Relaxed surfaces of GeSiCu2Ni4 (P4/mmm)

Miller indices refer to the conventional cell with roughly a = 3.6 Å, c = 6.8 Å. A slab's termination, or an adsorbate's site, needn't be the most stable one. Unless it was free, the lattice is the bulk crystal's, which may come from another functional.

A (112) slab (12 Cu, 6 Ge, 24 Ni and 6 Si atoms), relaxed in r2SCAN:
48
Lattice="5.0983 0 0 0 8.5098 0 0 0 24.4097" pbc="T T F"
Cu 0 1.359 6.957
Ge 0 5.595 6.955
Cu 2.549 5.635 7.016
Si 2.549 1.328 7.082
Ni 1.303 3.435 7.178
Ni 3.795 3.435 7.178
Ni 1.259 7.788 7.243
Ni 3.84 7.788 7.243
Ni 1.251 1.731 9.073
Ni 3.848 1.731 9.073
Ge 2.549 3.961 9.131
Cu 0 3.952 9.185
Ni 1.28 6.089 9.151
Ni 3.818 6.089 9.151
Si 0 8.184 9.156
Cu 2.549 8.182 9.226
Cu 2.549 2.418 11.128
Ni 1.261 0.262 11.186
Ni 3.837 0.262 11.186
Ge 0 2.416 11.18
Ni 1.282 4.595 11.234
Ni 3.816 4.595 11.234
Cu 0 6.673 11.152
Si 2.549 6.669 11.19
Ge 2.549 0.858 13.229
Ni 1.288 3.012 13.224
Ni 3.81 3.012 13.224
Si 0 5.115 13.22
Ni 1.267 7.189 13.176
Ni 3.832 7.189 13.176
Cu 0 0.857 13.282
Cu 2.549 5.112 13.258
Cu 0 3.602 15.184
Cu 2.549 7.832 15.224
Ni 1.298 1.543 15.336
Ni 3.8 1.543 15.336
Si 2.549 3.6 15.254
Ni 1.269 5.696 15.259
Ni 3.829 5.696 15.259
Ge 0 7.823 15.278
Ni 1.291 3.996 17.167
Ni 3.808 3.996 17.167
Ni 1.246 8.35 17.232
Ni 3.852 8.35 17.232
Si 0 1.947 17.328
Cu 0 6.15 17.394
Cu 2.549 1.915 17.453
Ge 2.549 6.19 17.455

A (113) slab (28 Cu, 14 Ge, 56 Ni and 14 Si atoms), relaxed in r2SCAN:
112
Lattice="5.0983 0 0 0 20.485 0 0 0 26.0104" pbc="T T F"
Ge 2.549 19.247 7.118
Cu 0 19.095 7.183
Ni 1.261 0.641 7.772
Ni 3.837 0.641 7.772
Cu 2.549 2.65 7.789
Ni 1.279 10.786 7.783
Ni 3.819 10.786 7.783
Cu 0 12.797 7.786
Si 0 2.638 7.928
Si 2.549 12.712 7.933
Ni 1.32 14.696 8.429
Ni 3.778 14.696 8.429
Ni 1.252 4.547 8.475
Ni 3.846 4.547 8.475
Cu 2.549 16.846 8.531
Ge 2.549 6.611 8.589
Ge 0 16.708 8.59
Cu 0 6.638 8.68
Ni 1.306 8.616 9.216
Ni 3.792 8.616 9.216
Ni 1.262 18.803 9.232
Ni 3.836 18.803 9.232
Si 0 10.584 9.63
Si 2.549 0.359 9.667
Cu 0 0.335 9.769
Cu 2.549 10.62 9.76
Ni 1.297 2.394 9.946
Ni 3.802 2.394 9.946
Ni 1.245 12.659 9.963
Ni 3.853 12.659 9.963
Cu 2.549 4.54 10.537
Ge 0 4.573 10.493
Cu 0 14.792 10.5
Ge 2.549 14.825 10.453
Ni 1.276 6.654 10.894
Ni 3.823 6.654 10.894
Ni 1.273 16.901 10.873
Ni 3.826 16.901 10.873
Cu 0 8.702 11.278
Si 2.549 8.687 11.277
Si 0 18.931 11.338
Cu 2.549 18.952 11.304
Ni 1.295 0.528 11.77
Ni 3.804 0.528 11.77
Ni 1.251 10.767 11.751
Ni 3.847 10.767 11.751
Cu 0 2.653 12.088
Ge 0 12.871 12.144
Cu 2.549 12.891 12.082
Ge 2.549 2.636 12.155
Ni 1.283 15.014 12.614
Ni 3.815 15.014 12.614
Ni 1.267 4.77 12.654
Ni 3.831 4.77 12.654
Si 0 6.799 13.005
Cu 2.549 6.799 13.005
Cu 0 17.041 13.005
Si 2.549 17.041 13.005
Ni 1.267 8.828 13.357
Ni 3.831 8.828 13.357
Ni 1.283 19.069 13.396
Ni 3.815 19.069 13.396
Ge 0 0.726 13.866
Cu 2.549 0.706 13.929
Cu 0 10.945 13.922
Ge 2.549 10.961 13.855
Ni 1.295 13.069 14.24
Ni 3.804 13.069 14.24
Ni 1.251 2.831 14.26
Ni 3.847 2.831 14.26
Cu 0 4.895 14.733
Si 2.549 4.911 14.733
Cu 2.549 15.13 14.707
Si 0 15.152 14.672
Ni 1.276 6.944 15.116
Ni 3.823 6.944 15.116
Ni 1.273 17.181 15.137
Ni 3.826 17.181 15.137
Ge 0 9.025 15.517
Cu 2.549 9.058 15.473
Cu 0 19.291 15.51
Ge 2.549 19.258 15.557
Ni 1.245 0.938 16.048
Ni 3.853 0.938 16.048
Ni 1.297 11.204 16.065
Ni 3.802 11.204 16.065
Cu 0 13.262 16.241
Cu 2.549 2.978 16.251
Si 2.549 13.239 16.343
Si 0 3.013 16.38
Ni 1.306 4.982 16.794
Ni 3.792 4.982 16.794
Ni 1.262 15.279 16.779
Ni 3.836 15.279 16.779
Cu 0 6.96 17.331
Ge 2.549 6.987 17.421
Ge 0 17.374 17.42
Ni 1.252 9.051 17.535
Ni 3.846 9.051 17.535
Cu 2.549 17.237 17.48
Ni 1.32 19.386 17.581
Ni 3.778 19.386 17.581
Si 2.549 0.886 18.078
Si 0 10.959 18.083
Cu 0 0.8 18.225
Ni 1.279 2.811 18.227
Ni 3.819 2.811 18.227
Cu 2.549 10.947 18.221
Ni 1.261 12.957 18.238
Ni 3.837 12.957 18.238
Cu 0 14.988 18.828
Ge 2.549 14.835 18.893

A (312) slab (20 Cu, 10 Ge, 40 Ni and 10 Si atoms), relaxed in r2SCAN:
80
Lattice="8.5098 0 0 2.4009 9.6253 0 0 0 23.9041" pbc="T T F"
Ge 4.072 9.215 7.07
Ni 2.096 2.05 7.236
Si 2.869 4.396 7.216
Cu 6.958 4.363 7.214
Cu 8.212 9.151 7.206
Ni 7.718 6.73 7.333
Ni 3.144 6.771 7.262
Ni 6.47 1.85 7.385
Ni 8.087 0.095 7.974
Cu 4.3 2.684 7.976
Ge 8.512 2.661 8.021
Ni 9.365 5.044 7.956
Cu 5.452 7.464 7.977
Si 9.679 7.457 8.142
Ni 3.688 0.301 8.169
Ni 4.805 5.08 8.216
Cu 1.516 0.927 9.321
Si 5.744 0.926 9.256
Ni 2.221 3.352 9.3
Ge 6.948 5.752 9.252
Ni 3.337 8.11 9.324
Ni 7.505 8.193 9.316
Ni 6.219 3.334 9.354
Cu 2.736 5.739 9.38
Cu 8.499 4.035 10.172
Cu 9.694 8.857 10.188
Ni 7.837 1.6 10.268
Ni 3.776 1.7 10.282
Si 4.248 4.054 10.336
Ni 4.89 6.457 10.34
Ni 9.12 6.462 10.286
Ge 5.441 8.857 10.296
Ge 1.508 2.288 11.413
Si 2.716 7.099 11.43
Ni 7.665 9.579 11.406
Cu 5.816 2.324 11.488
Ni 2.074 4.695 11.474
Ni 6.378 4.715 11.454
Cu 7.003 7.146 11.495
Ni 3.191 9.459 11.487
Cu 3.035 0.575 12.409
Ni 7.964 3.025 12.43
Cu 4.221 5.396 12.416
Ni 9.247 7.887 12.417
Si 7.321 0.622 12.474
Ni 3.659 3.005 12.45
Ge 8.529 5.432 12.491
Ni 4.773 7.767 12.498
Ni 0.917 1.258 13.618
Ni 5.147 1.263 13.564
Si 5.789 3.666 13.569
Ni 6.261 6.021 13.622
Ni 2.2 6.121 13.636
Ge 6.997 8.489 13.608
Cu 1.538 3.686 13.732
Cu 2.744 8.489 13.716
Cu 7.301 1.981 14.524
Ni 3.818 4.387 14.55
Ni 7.816 4.369 14.604
Si 4.293 6.794 14.648
Cu 8.521 6.794 14.583
Ni 4.933 9.153 14.588
Ni 9.101 9.235 14.58
Ge 3.089 1.969 14.652
Ni 5.232 2.64 15.688
Ni 6.35 7.42 15.735
Si 0.358 0.264 15.762
Cu 4.585 0.257 15.927
Ni 0.672 2.677 15.948
Cu 5.737 5.037 15.928
Ge 1.525 5.059 15.883
Ni 1.95 7.626 15.93
Ni 3.567 5.87 16.519
Ni 6.893 0.949 16.642
Ni 2.32 0.991 16.571
Si 7.168 3.324 16.688
Cu 3.08 3.358 16.69
Ni 7.941 5.67 16.668
Cu 4.226 8.195 16.699
Ge 8.366 8.13 16.834

A (201) slab (24 Cu, 12 Ge, 48 Ni and 12 Si atoms), relaxed in r2SCAN:
96
Lattice="7.2101 0 0 0 14.0959 0 0 0 24.5955" pbc="T T F"
Ge 7.207 6.724 7.275
Cu 1.794 13.64 7.347
Ni 3.575 1.264 7.749
Ni 1.583 8.536 7.672
Ni 5.655 8.568 7.705
Ni 7.202 1.128 7.768
Cu 1.702 2.907 7.846
Si 3.618 9.645 7.904
Cu 5.48 2.861 7.965
Si 0.04 10.13 8.033
Ni 2.031 11.242 8.245
Ni 5.258 11.215 8.338
Ni 7.203 4.605 8.418
Ni 3.602 4.308 8.527
Ge 7.008 12.95 8.467
Cu 5.28 6.191 8.646
Ge 3.738 13.1 8.588
Cu 1.923 6.177 8.666
Ni 5.388 0.711 9.219
Ni 1.804 0.95 9.323
Ni 3.604 7.871 9.301
Ni 0.011 7.82 9.458
Si 7.189 2.406 9.647
Si 3.625 2.381 9.692
Cu 1.795 9.454 9.847
Cu 5.424 9.417 9.92
Ni 1.743 3.951 10.078
Ni 5.463 4.057 10.117
Ni 3.606 11.002 10.217
Ni 0.002 11.055 10.169
Cu 1.786 12.731 10.29
Ge 0.022 5.682 10.542
Ge 3.592 5.671 10.491
Cu 5.416 12.675 10.45
Ni 0.001 0.301 10.926
Ni 3.6 0.273 10.919
Ni 5.389 7.261 11.011
Ni 1.822 7.351 11.05
Cu 5.406 1.903 11.36
Cu 1.809 1.918 11.49
Si 0.021 9.019 11.543
Si 3.594 8.977 11.496
Ni 3.618 3.522 11.809
Ni 7.202 3.504 11.843
Ni 1.793 10.639 11.958
Ni 5.417 10.674 12.005
Cu 1.808 5.2 12.259
Cu 5.413 5.207 12.337
Ge 3.604 12.239 12.284
Ge 7.209 12.265 12.311
Ni 1.812 13.829 12.59
Ni 5.399 13.864 12.637
Ni 0.013 6.885 12.787
Ni 3.597 6.904 12.752
Si 3.626 1.389 13.052
Si 7.199 1.431 13.099
Cu 5.414 8.489 13.106
Cu 1.801 8.504 13.235
Ni 5.428 3.057 13.545
Ni 1.784 3.147 13.585
Ni 3.606 10.107 13.67
Ni 7.205 10.135 13.677
Ge 3.627 4.726 14.054
Ge 7.197 4.736 14.105
Cu 1.811 11.828 14.145
Cu 5.391 11.772 14.305
Ni 3.607 13.449 14.426
Ni 0.001 13.502 14.378
Ni 1.858 6.35 14.479
Ni 5.348 6.456 14.517
Cu 1.818 0.991 14.675
Cu 5.4 0.953 14.749
Si 0.02 8.027 14.903
Si 3.584 8.002 14.949
Ni 3.616 2.588 15.137
Ni 7.209 2.536 15.295
Ni 5.409 9.458 15.272
Ni 1.783 9.697 15.377
Cu 1.675 4.217 15.95
Cu 5.528 4.23 15.929
Ge 0.133 11.404 16.008
Ni 7.207 6.1 16.069
Ge 3.403 11.553 16.129
Ni 3.598 5.803 16.178
Ni 1.653 13.289 16.257
Ni 5.636 13.262 16.351
Si 3.645 0.278 16.562
Cu 1.875 7.547 16.631
Si 0.013 0.763 16.691
Cu 5.307 7.501 16.749
Ni 7.18 9.144 16.847
Ni 3.597 9.28 16.827
Ni 2.05 1.84 16.891
Ni 5.188 1.872 16.924
Cu 5.399 10.864 17.249
Ge 3.602 3.684 17.321

A (212) slab (14 Cu, 7 Ge, 28 Ni and 7 Si atoms), relaxed in r2SCAN with the first 24 atoms held:
56
Lattice="7.7085 0 0 -1.686 7.8829 0 0 0 23.6584" pbc="T T F"
Ni 2.783 0.595 9.985
Ge 4.336 2.576 10.008
Ni 5.89 4.557 10.031
Si -0.361 6.518 10.008
Cu 0.482 0.927 10.736
Ni 1.94 2.888 10.713
Cu 3.493 4.869 10.736
Ni 5.047 6.85 10.759
Ni 1.097 5.181 11.442
Ni 5.89 1.26 11.488
Si -0.361 3.22 11.465
Ge 2.65 7.162 11.465
Cu 3.493 1.572 12.194
Ni 5.047 3.552 12.217
Cu 6.505 5.513 12.194
Ni 0.254 7.474 12.17
Ni 1.097 1.883 12.899
Ge 2.65 3.864 12.922
Ni 4.204 5.845 12.945
Si 5.662 7.806 12.922
Ni 0.254 4.176 13.628
Ni 5.047 0.255 13.674
Cu 6.505 2.216 13.651
Cu 1.807 6.157 13.651
Ge 5.954 1.363 7.088
Si 1.23 5.343 7.211
Ni 0.007 3.266 7.276
Ni 2.835 7.161 7.263
Cu 0.477 7.595 7.742
Cu 5.24 3.615 7.768
Ni 3.682 1.667 7.924
Ni -0.939 5.621 7.953
Ni 2.719 3.948 8.362
Ge 4.416 5.852 8.413
Ni 7.55 0.039 8.48
Si 1.395 1.921 8.509
Cu 5.226 0.286 9.322
Ni 6.743 2.282 9.326
Cu 0.502 4.238 9.347
Ni 1.941 6.22 9.311
Ni 4.177 2.576 14.338
Ni -0.626 6.502 14.289
Ge 2.589 0.566 14.392
Si 5.62 4.507 14.391
Ni 0.196 0.836 15.072
Ni 3.303 4.791 15.095
Cu 1.769 2.822 15.248
Cu 4.791 6.772 15.26
Si 5.688 1.185 15.821
Ni -0.609 3.096 15.778
Ni 2.463 7.077 15.796
Ge 1.054 5.091 15.994
Ni 6.461 5.332 16.309
Ni 3.506 1.417 16.36
Cu 4.829 3.465 16.504
Cu 0.1 7.404 16.483

A (113) slab (14 Cu, 7 Ge, 28 Ni and 7 Si atoms), relaxed in r2SCAN with the first 20 atoms held:
56
Lattice="5.0983 0 0 2.5492 10.2425 0 0 0 25.5462" pbc="T T F"
Si 2.549 8.702 10.845
Cu 5.098 8.702 10.845
Ni 1.275 0.509 11.229
Ni 3.824 0.509 11.229
Ge 2.549 2.629 11.693
Cu 5.098 2.629 11.693
Ni 1.275 4.75 12.157
Ni 3.824 4.75 12.157
Cu 2.549 6.799 12.541
Si 5.098 6.799 12.541
Ni 3.824 8.848 12.925
Ni 6.373 8.848 12.925
Cu 2.549 0.726 13.389
Ge 5.098 0.726 13.389
Ni 1.275 2.846 13.853
Ni 3.824 2.846 13.853
Si 2.549 4.895 14.237
Cu 5.098 4.895 14.237
Ni 3.824 6.944 14.621
Ni 6.373 6.944 14.621
Ni 1.272 0.579 7.286
Ni 3.826 0.579 7.286
Cu 2.549 2.588 7.351
Si 5.098 2.51 7.487
Ni 1.235 4.495 7.983
Ni 3.863 4.495 7.983
Ge 2.549 6.562 8.147
Cu 5.098 6.612 8.231
Ni 3.791 8.606 8.778
Ni 6.406 8.606 8.778
Si 2.549 0.338 9.132
Cu 5.098 0.386 9.238
Ni 1.3 2.433 9.526
Ni 3.798 2.433 9.526
Cu 2.549 4.573 10.038
Ge 5.098 4.564 10.016
Ni 3.826 6.664 10.441
Ni 6.371 6.664 10.441
Cu 2.549 9.063 15.032
Ge 5.098 9.027 15.064
Ni 1.257 0.964 15.581
Ni 3.841 0.964 15.581
Cu 2.549 3.012 15.859
Si 5.098 2.997 15.931
Ni 1.284 5.046 16.304
Ni 3.814 5.046 16.304
Ge 2.549 7.117 16.935
Cu 5.098 7 16.993
Ni 3.86 9.126 17.088
Ni 6.337 9.126 17.088
Si 2.549 0.802 17.625
Cu 5.098 0.775 17.751
Ni 1.28 2.778 17.845
Ni 3.819 2.778 17.845
Cu 2.549 4.821 18.363
Ge 5.098 4.676 18.453

A (214) slab (18 Cu, 9 Ge, 36 Ni and 9 Si atoms), relaxed in r2SCAN with the first 30 atoms held:
72
Lattice="8.0612 0 0 3.2245 9.3815 0 0 0 24.1669" pbc="T T F"
Si 3.224 1.959 10.034
Ge 4.837 6.65 10.034
Ni 4.031 4.265 10.071
Ni 4.837 0.207 10.583
Cu 5.643 2.513 10.62
Cu 7.255 7.204 10.62
Ni 6.449 4.819 10.657
Ni 7.255 0.761 11.168
Si 8.061 3.067 11.205
Ni 8.867 5.373 11.242
Ge 9.673 7.758 11.205
Ni 1.612 1.315 11.754
Cu 2.418 3.621 11.791
Ni 3.224 5.927 11.828
Cu 4.031 8.312 11.791
Ni 4.031 1.869 12.339
Si 4.837 4.175 12.376
Ni 5.643 6.482 12.413
Ge 6.449 8.866 12.376
Ni 6.449 2.423 12.925
Cu 5.643 0.039 12.962
Cu 7.255 4.729 12.962
Ni 8.061 7.036 12.999
Ge 8.061 0.593 13.547
Ni 8.867 2.977 13.51
Si 9.673 5.284 13.547
Ni 10.48 7.59 13.584
Cu 2.418 1.147 14.133
Ni 3.224 3.531 14.096
Cu 4.031 5.838 14.133
Cu 10.455 8.313 7.134
Cu 8.903 3.548 7.183
Ni 9.816 5.911 7.316
Ni 8.131 1.174 7.362
Ge 3.302 4.189 7.539
Si 4.876 8.955 7.702
Ni 4.068 6.719 7.791
Ni 2.462 1.865 7.852
Cu 4.096 0.13 8.148
Cu 5.621 4.833 8.202
Ni 6.396 7.266 8.33
Ni 4.794 2.482 8.386
Ge 7.959 5.467 8.621
Si 6.376 0.786 8.752
Ni 7.234 3.079 8.904
Ni 8.876 7.8 8.872
Ni 3.2 8.521 9.403
Cu 0.82 1.426 9.539
Ni 1.594 3.748 9.49
Cu 2.445 6.066 9.541
Ni 5.677 9.062 9.989
Ni 4.863 8.125 14.179
Ni 5.622 4.089 14.648
Ge 4.844 1.735 14.703
Si 6.455 6.388 14.708
Ni 7.215 8.677 14.704
Ni 8.082 4.674 15.308
Cu 7.288 2.352 15.403
Cu 8.924 7.023 15.412
Ni 9.695 9.287 15.402
Ni 0.762 0.5 15.822
Ni 2.398 5.243 15.776
Si 3.242 7.588 15.864
Ge 1.604 2.905 15.994
Ni 3.2 1.124 16.393
Ni 4.802 5.893 16.351
Cu 3.982 3.505 16.523
Cu 5.557 8.203 16.572
Ni 5.542 1.618 16.927
Ni 7.155 6.432 16.862
Si 7.908 8.789 16.908
Ge 6.323 4.131 17.026

A (100) slab (6 Cu, 3 Ge, 12 Ni and 3 Si atoms), relaxed in r2SCAN with the first 8 atoms held:
24
Lattice="3.6051 0 0 0 6.8135 0 0 0 23.1527" pbc="T T F"
Ge 0 0 10.675
Ni 1.803 1.757 10.675
Si 0 3.407 10.675
Ni 1.803 5.056 10.675
Cu 1.803 0 12.478
Ni 0 1.757 12.478
Cu 1.803 3.407 12.478
Ni 0 5.056 12.478
Ge 0 0 6.961
Ni 1.803 1.88 7.059
Si 0 3.407 7.129
Ni 1.803 4.934 7.059
Cu 1.803 0 8.769
Ni 0 1.728 8.883
Cu 1.803 3.407 8.912
Ni 0 5.086 8.883
Ge 0 0 14.309
Ni 1.803 1.768 14.266
Si 0 3.407 14.304
Ni 1.803 5.046 14.266
Ni 0 1.751 15.906
Ni 0 5.063 15.906
Cu 1.803 0 16.09
Cu 1.803 3.407 16.104

A (001) slab (8 Cu, 4 Ge, 16 Ni and 4 Si atoms), relaxed in r2SCAN:
32
Lattice="5.0983 0 0 0 5.0983 0 0 0 27.7671" pbc="T T F"
Ge 0 0 7.333
Cu 2.549 0 7.3
Ni 1.27 1.306 8.88
Ni 3.828 1.306 8.88
Ni 1.27 3.792 8.88
Ni 3.828 3.792 8.88
Si 0 0 10.44
Cu 2.549 0 10.489
Cu 0 2.549 10.505
Si 2.549 2.549 10.486
Ni 1.273 1.267 12.133
Ni 3.825 1.267 12.133
Ni 1.273 3.831 12.133
Ni 3.825 3.831 12.133
Ge 0 0 13.907
Cu 2.549 0 13.893
Cu 0 2.549 13.874
Ge 2.549 2.549 13.86
Ni 1.276 1.282 15.634
Ni 3.822 1.282 15.634
Ni 1.276 3.816 15.634
Ni 3.822 3.816 15.634
Si 0 0 17.281
Cu 2.549 0 17.262
Cu 0 2.549 17.278
Si 2.549 2.549 17.327
Ni 1.279 1.243 18.888
Ni 3.819 1.243 18.888
Ni 1.279 3.855 18.888
Ni 3.819 3.855 18.888
Ge 2.549 2.549 20.435
Cu 0 2.549 20.467

A (114) slab (16 Cu, 8 Ge, 32 Ni and 8 Si atoms), relaxed in r2SCAN:
64
Lattice="5.0983 0 0 0 12.2636 0 0 0 25.3808" pbc="T T F"
Ni 1.274 0.201 7.359
Ni 3.824 0.201 7.359
Cu 2.549 2.189 7.655
Si 0 2.078 7.781
Cu 2.549 8.192 7.842
Ge 0 8.362 7.759
Ni 1.279 10.187 8.499
Ni 3.82 10.187 8.499
Ni 1.224 3.967 8.568
Ni 3.875 3.967 8.568
Cu 0 6.089 8.935
Ge 2.549 5.919 8.984
Si 2.549 12.094 9.192
Cu 0 12.056 9.302
Ni 1.299 1.775 9.803
Ni 3.799 1.775 9.803
Ni 1.28 7.962 9.924
Ni 3.818 7.962 9.924
Si 0 9.913 10.523
Ge 0 3.838 10.608
Cu 2.549 3.792 10.635
Cu 2.549 9.943 10.562
Ni 1.277 5.831 11.241
Ni 3.821 5.831 11.241
Ni 1.292 11.904 11.299
Ni 3.806 11.904 11.299
Cu 0 1.706 11.935
Ge 2.549 1.671 11.98
Cu 0 7.769 12.01
Si 2.549 7.778 12.01
Ni 1.276 9.741 12.617
Ni 3.822 9.741 12.617
Ni 1.273 3.735 12.764
Ni 3.825 3.735 12.764
Si 0 5.698 13.371
Cu 2.549 5.707 13.371
Ge 0 11.805 13.4
Cu 2.549 11.77 13.446
Ni 1.257 1.572 14.082
Ni 3.841 1.572 14.082
Ni 1.272 7.645 14.14
Ni 3.826 7.645 14.14
Cu 0 9.684 14.746
Cu 0 3.533 14.819
Ge 2.549 9.638 14.773
Si 2.549 3.564 14.858
Ni 1.269 5.514 15.457
Ni 3.829 5.514 15.457
Ni 1.25 11.702 15.578
Ni 3.848 11.702 15.578
Cu 2.549 1.42 16.079
Si 0 1.382 16.189
Cu 2.549 7.387 16.445
Ge 0 7.558 16.397
Ni 1.326 9.509 16.813
Ni 3.773 9.509 16.813
Ni 1.271 3.29 16.882
Ni 3.828 3.29 16.882
Cu 0 5.284 17.539
Ge 2.549 5.114 17.622
Si 2.549 11.398 17.599
Cu 0 11.287 17.726
Ni 1.275 1.011 18.022
Ni 3.824 1.011 18.022

A (313) slab (22 Cu, 11 Ge, 44 Ni and 11 Si atoms), relaxed in r2SCAN with the first 32 atoms held:
88
Lattice="7.7085 0 0 -1.686 11.2749 0 0 0 25.0687" pbc="T T F"
Ni 1.94 5.477 10.588
Ni 1.097 11.115 10.588
Ge 4.336 1.801 10.867
Cu 3.493 7.439 10.867
Ni 5.89 3.762 11.145
Ni 5.047 9.4 11.145
Cu 0.482 0.072 11.376
Si -0.361 5.71 11.376
Ni 1.94 2.019 11.607
Ni 1.097 7.657 11.607
Cu 3.493 3.98 11.885
Ge 2.65 9.618 11.885
Ni 5.89 0.304 12.164
Ni 5.047 5.942 12.164
Si 7.348 2.251 12.395
Cu 6.505 7.889 12.395
Ni 1.097 4.199 12.625
Ni 0.254 9.836 12.625
Cu 3.493 0.522 12.904
Ge 2.65 6.16 12.904
Ni 5.047 2.484 13.183
Ni 4.204 8.121 13.183
Cu 6.505 4.431 13.414
Si 5.662 10.068 13.414
Ni 1.097 0.74 13.644
Ni 0.254 6.378 13.644
Ge 2.65 2.702 13.923
Cu 1.807 8.339 13.923
Ni 4.204 4.663 14.202
Ni 3.361 10.3 14.202
Cu 6.505 0.973 14.433
Si 5.662 6.61 14.433
Ni 0.126 6.449 7.234
Ni 0.543 0.785 7.32
Cu 2.196 2.649 7.372
Si 1.253 8.402 7.432
Ge 5.971 0.915 7.737
Ni 2.836 10.135 7.713
Ni 3.501 4.72 7.784
Cu 5.29 6.515 7.801
Ni -0.104 2.917 8.141
Ni -0.944 8.539 8.192
Cu 0.487 10.52 8.209
Si 1.306 4.805 8.266
Ni 2.729 6.93 8.404
Ni 3.707 1.132 8.591
Cu 5.208 3.126 8.675
Ge 4.411 8.672 8.681
Ni 6.775 5.051 9.109
Ni 5.838 10.615 9.106
Si 1.347 1.351 9.326
Cu 0.49 7.008 9.433
Ni 2.807 3.249 9.627
Ni 1.917 8.984 9.645
Ge 4.392 5.265 9.82
Cu 3.525 10.9 9.887
Ni 6.708 1.598 10.121
Ni 5.879 7.219 10.159
Cu 0.49 3.535 10.376
Si -0.366 9.201 10.356
Ni -0.562 8.533 14.652
Ni 0.229 2.909 14.763
Cu 1.762 4.873 14.933
Ge 0.955 10.481 14.957
Ni 4.158 1.209 15.172
Ni 3.413 6.794 15.179
Si 5.602 3.148 15.434
Cu 4.819 8.782 15.372
Ni -0.633 5.17 15.6
Ni -1.384 10.684 15.594
Ge 0.963 7.086 16.035
Cu 1.79 1.456 16.082
Ni 3.313 3.405 16.193
Ni 2.613 8.926 16.401
Si 3.863 10.953 16.481
Cu 4.859 5.249 16.674
Ni 6.229 7.268 16.655
Ni 7.145 1.326 16.847
Ni 2.507 5.685 17.143
Cu 0.084 9.106 17.069
Ni 1.605 11.081 17.095
Ge 1.133 3.618 17.171
Cu 4.799 1.834 17.393
Ni 6.548 3.578 17.383
Si 4.075 7.439 17.395
Ni 5.275 9.495 17.547
Cu -0.004 5.708 17.86
Ge -0.695 11.185 17.93
